Relaxed structures from a DFT study of a free-standing 0.99 nm thick (0001) film of Co (P63/mmc); 5 atomic layers

They can include metastable forms, forms that only their symmetry keeps from distorting, and reference structures, such as a clean host or a free molecule. Many lattices were held, and may come from another functional.

A film (5 Co atoms, net moment 8.1 μB), relaxed in PBEsol:
5
Lattice="2.454 0 0 1.227 2.1252 0 0 0 22.9" pbc="T T F"
Co 1.227 0.708 7.53
Co 2.454 1.417 9.456
Co 1.227 0.708 11.45
Co 2.454 1.417 13.444
Co 1.227 0.708 15.37
